Relaxed structures from a DFT study of a vacancy of O next to interstitial H in ZrO2 (P21/c); at a 3-fold site of O

They can include metastable forms, forms that only their symmetry keeps from distorting, and reference structures, such as a clean host or a free molecule. Many lattices were held, and may come from another functional. Learned potentials proposed many of the starting structures, and made any amorphous part.

A supercell with the defect (1 H, 47 O and 24 Zr atoms, net moment 1 μB), relaxed in r2SCAN:
72
Lattice="-6.0151 5.2249 5.2704 -6.0151 -5.2249 5.2704 3.43 0 10.5114" pbc="T T T"
O -3.493 0.88 3.434
Zr -1.766 -0.224 3.728
Zr -4.665 -2.862 4.175
Zr -4.683 2.395 4.157
O -2.951 -1.729 4.462
O -1.107 1.262 5.138
O -5.763 -1.283 5.382
O -0.613 -1.268 5.372
O -5.761 3.948 5.39
O -3.897 -3.514 6.068
O -3.93 1.729 6.071
Zr -2.177 -2.385 6.365
Zr -2.205 2.827 6.364
Zr -5.108 0.214 6.8
Zr 0.034 0.216 6.793
O -3.404 -0.9 7.095
O -6.682 -3.889 7.784
O -6.682 1.342 7.769
O -1.543 1.347 7.777
O -6.208 -1.351 8.012
O -1.076 -1.338 7.996
O -6.203 3.882 8.015
O -4.326 -4.319 8.704
O -9.494 0.886 8.689
O -4.356 0.881 8.707
O 0.791 0.866 8.716
Zr -7.783 -0.222 8.985
Zr -2.625 -0.224 8.998
Zr 2.521 -0.234 8.991
Zr -5.537 -2.844 9.427
Zr -5.53 2.403 9.42
O -8.971 -1.735 9.721
O -3.835 -1.706 9.748
O -3.8 3.49 9.716
O -7.113 1.269 10.392
O -1.965 1.268 10.407
O -6.646 -1.263 10.633
O -1.48 -1.268 10.636
O 0.38 1.726 11.316
O -4.83 -3.446 11.374
O -4.799 1.735 11.364
Zr -3.068 -2.395 11.638
Zr -3.066 2.838 11.624
Zr -5.991 0.19 12.002
Zr -0.815 0.225 12.033
Zr -11.111 0.213 12.079
O 0.897 -0.9 12.327
O -4.242 4.368 12.336
O -9.381 -0.882 12.365
O -4.262 -0.827 12.402
O -7.471 1.335 13.033
O -2.405 1.334 13.036
O -2.395 -3.88 13.06
O -7.033 -1.346 13.261
O -1.913 -1.349 13.275
O -1.914 3.877 13.261
H -5.166 0.888 13.91
Zr -3.419 -0.257 14.264
Zr -8.585 -0.203 14.28
Zr -6.407 -2.834 14.682
Zr -6.448 2.361 14.72
O -4.641 3.428 14.938
O -4.69 -1.686 14.978
O -2.833 1.249 15.65
O -2.818 -3.963 15.676
O -8.107 1.293 15.743
O -7.486 -1.294 15.906
O -5.632 1.695 16.56
Zr -3.916 -2.397 16.888
Zr -3.916 2.825 16.866
Zr -6.851 0.213 17.297
O -5.115 -0.896 17.603

A supercell with the defect (1 H, 47 O and 24 Zr atoms, net moment 1 μB), relaxed in HSE06:
72
Lattice="-6.0151 5.2249 5.2704 -6.0151 -5.2249 5.2704 3.43 0 10.5114" pbc="T T T"
O -3.482 0.896 3.414
Zr -1.768 -0.226 3.726
Zr -4.659 -2.866 4.177
Zr -4.678 2.393 4.156
O -2.963 -1.711 4.481
O -1.094 1.263 5.131
O -5.773 -1.285 5.389
O -0.625 -1.271 5.378
O -5.768 3.946 5.398
O -3.884 -3.535 6.047
O -3.918 1.71 6.051
Zr -2.183 -2.382 6.362
Zr -2.21 2.83 6.363
Zr -5.103 0.217 6.801
Zr 0.035 0.217 6.796
O -3.418 -0.92 7.115
O -6.668 -3.891 7.778
O -6.669 1.34 7.76
O -1.531 1.348 7.77
O -6.218 -1.351 8.019
O -1.093 -1.333 7.996
O -6.213 3.883 8.023
O -4.314 -4.303 8.686
O -9.48 0.902 8.67
O -4.342 0.901 8.686
O 0.802 0.885 8.695
Zr -7.785 -0.226 8.982
Zr -2.629 -0.226 8.997
Zr 2.518 -0.237 8.989
Zr -5.53 -2.847 9.43
Zr -5.525 2.402 9.42
O -8.98 -1.718 9.74
O -3.81 3.509 9.736
O -3.847 -1.688 9.768
O -7.099 1.269 10.384
O -1.95 1.271 10.398
O -6.656 -1.264 10.642
O -1.498 -1.265 10.647
O -4.788 1.716 11.345
O 0.392 1.71 11.298
O -4.817 -3.466 11.354
Zr -3.071 -2.398 11.637
Zr -3.072 2.841 11.621
Zr -5.99 0.191 12.003
Zr -0.811 0.227 12.031
Zr -11.105 0.214 12.081
O 0.888 -0.916 12.345
O -9.392 -0.901 12.387
O -4.272 -0.841 12.42
O -4.253 4.349 12.356
O -7.468 1.333 13.022
O -2.393 1.33 13.027
O -2.38 -3.882 13.055
O -1.923 -1.351 13.282
O -7.044 -1.344 13.268
O -1.925 3.876 13.268
H -5.159 0.902 13.896
Zr -3.416 -0.265 14.263
Zr -8.582 -0.199 14.28
Zr -6.401 -2.834 14.683
Zr -6.448 2.359 14.72
O -4.694 -1.673 14.996
O -4.645 3.45 14.963
O -2.818 1.249 15.639
O -2.805 -3.963 15.671
O -8.1 1.294 15.744
O -7.496 -1.291 15.912
O -5.617 1.673 16.542
Zr -3.918 -2.397 16.888
Zr -3.92 2.828 16.862
Zr -6.843 0.215 17.298
O -5.125 -0.917 17.623

A supercell with the defect (1 H, 47 O and 24 Zr atoms, net moment 1 μB), relaxed in PBEsol:
72
Lattice="-6.0151 5.2249 5.2704 -6.0151 -5.2249 5.2704 3.43 0 10.5114" pbc="T T T"
O -3.485 0.889 3.426
Zr -1.765 -0.23 3.727
Zr -4.666 -2.869 4.177
Zr -4.689 2.388 4.157
O -2.959 -1.72 4.474
O -1.103 1.264 5.137
O -5.765 -1.283 5.384
O -0.617 -1.266 5.375
O -5.769 3.947 5.388
O -3.888 -3.522 6.061
O -3.924 1.722 6.062
Zr -2.175 -2.376 6.367
Zr -2.206 2.834 6.36
Zr -5.112 0.222 6.8
Zr 0.033 0.229 6.791
O -3.409 -0.904 7.103
O -6.679 -3.887 7.783
O -6.683 1.345 7.77
O -1.541 1.349 7.776
O -6.212 -1.349 8.014
O -1.075 -1.333 8.002
O -6.206 3.882 8.016
O -4.319 -4.31 8.694
O -9.487 0.897 8.676
O -4.352 0.891 8.699
O 0.801 0.879 8.702
Zr -7.784 -0.228 8.984
Zr -2.626 -0.223 8.996
Zr 2.521 -0.238 8.986
Zr -5.538 -2.848 9.426
Zr -5.537 2.395 9.424
O -8.98 -1.727 9.727
O -3.809 3.496 9.724
O -3.836 -1.698 9.754
O -7.115 1.269 10.396
O -1.967 1.268 10.409
O -6.649 -1.261 10.633
O -1.47 -1.267 10.629
O 0.388 1.717 11.307
O -4.818 -3.452 11.361
O -4.794 1.729 11.358
Zr -3.064 -2.385 11.636
Zr -3.064 2.846 11.623
Zr -5.994 0.195 12.007
Zr -0.817 0.234 12.037
Zr -11.115 0.221 12.078
O 0.886 -0.913 12.34
O -4.253 4.36 12.345
O -9.389 -0.887 12.372
O -4.267 -0.831 12.411
O -7.46 1.343 13.045
O -2.403 1.336 13.037
O -2.393 -3.881 13.055
O -1.912 -1.352 13.273
O -7.04 -1.345 13.262
O -1.918 3.877 13.259
H -5.171 0.895 13.91
Zr -3.417 -0.264 14.266
Zr -8.592 -0.215 14.278
Zr -6.409 -2.841 14.684
Zr -6.459 2.374 14.724
O -4.661 3.439 14.944
O -4.697 -1.683 14.987
O -2.814 -3.964 15.674
O -8.094 1.295 15.734
O -2.833 1.251 15.651
O -7.484 -1.295 15.903
O -5.629 1.688 16.54
Zr -3.915 -2.389 16.887
Zr -3.918 2.831 16.865
Zr -6.856 0.219 17.296
O -5.124 -0.902 17.609

A supercell with the defect (1 H, 47 O and 24 Zr atoms, net moment 1 μB), relaxed in RPBE:
72
Lattice="-6.0151 5.2249 5.2704 -6.0151 -5.2249 5.2704 3.43 0 10.5114" pbc="T T T"
O -3.509 0.854 3.459
Zr -1.763 -0.228 3.726
Zr -4.671 -2.863 4.176
Zr -4.687 2.391 4.156
O -2.938 -1.752 4.438
O -1.12 1.258 5.145
O -5.753 -1.28 5.377
O -0.602 -1.264 5.366
O -5.753 3.954 5.382
O -3.913 -3.488 6.094
O -3.948 1.756 6.099
Zr -2.173 -2.383 6.364
Zr -2.203 2.832 6.364
Zr -5.111 0.217 6.801
Zr 0.029 0.22 6.793
O -3.386 -0.874 7.069
O -6.696 -3.886 7.79
O -6.695 1.346 7.775
O -1.556 1.352 7.784
O -6.195 -1.356 8.008
O -1.06 -1.345 7.993
O -6.19 3.878 8.009
O -4.342 -4.342 8.729
O 0.775 0.84 8.744
O -9.509 0.865 8.711
O -4.374 0.853 8.736
Zr -7.781 -0.226 8.985
Zr -2.621 -0.228 8.998
Zr 2.522 -0.237 8.988
Zr -5.541 -2.848 9.43
Zr -5.534 2.397 9.421
O -8.957 -1.76 9.695
O -3.819 -1.73 9.725
O -3.786 3.463 9.69
O -7.129 1.266 10.4
O -1.98 1.261 10.415
O -6.636 -1.259 10.627
O -1.459 -1.269 10.627
O 0.365 1.748 11.342
O -4.845 -3.421 11.401
O -4.819 1.764 11.395
Zr -3.065 -2.39 11.637
Zr -3.067 2.841 11.625
Zr -5.995 0.194 12.009
Zr -0.818 0.228 12.034
Zr -11.116 0.218 12.08
O -9.364 -0.853 12.337
O 0.909 -0.883 12.3
O -4.227 4.396 12.309
O -4.249 -0.804 12.38
O -7.479 1.338 13.046
O -2.419 1.339 13.041
O -2.408 -3.877 13.063
O -1.904 -1.351 13.269
O -7.02 -1.347 13.26
O -1.902 3.874 13.255
H -5.186 0.862 13.926
Zr -3.422 -0.255 14.261
Zr -8.583 -0.208 14.28
Zr -6.411 -2.839 14.684
Zr -6.445 2.353 14.718
O -4.627 3.395 14.902
O -4.685 -1.699 14.956
O -2.833 -3.965 15.68
O -2.846 1.246 15.655
O -8.114 1.29 15.744
O -7.476 -1.294 15.902
O -5.64 1.708 16.57
Zr -3.913 -2.392 16.889
Zr -3.911 2.826 16.863
Zr -6.855 0.213 17.295
O -5.101 -0.874 17.58
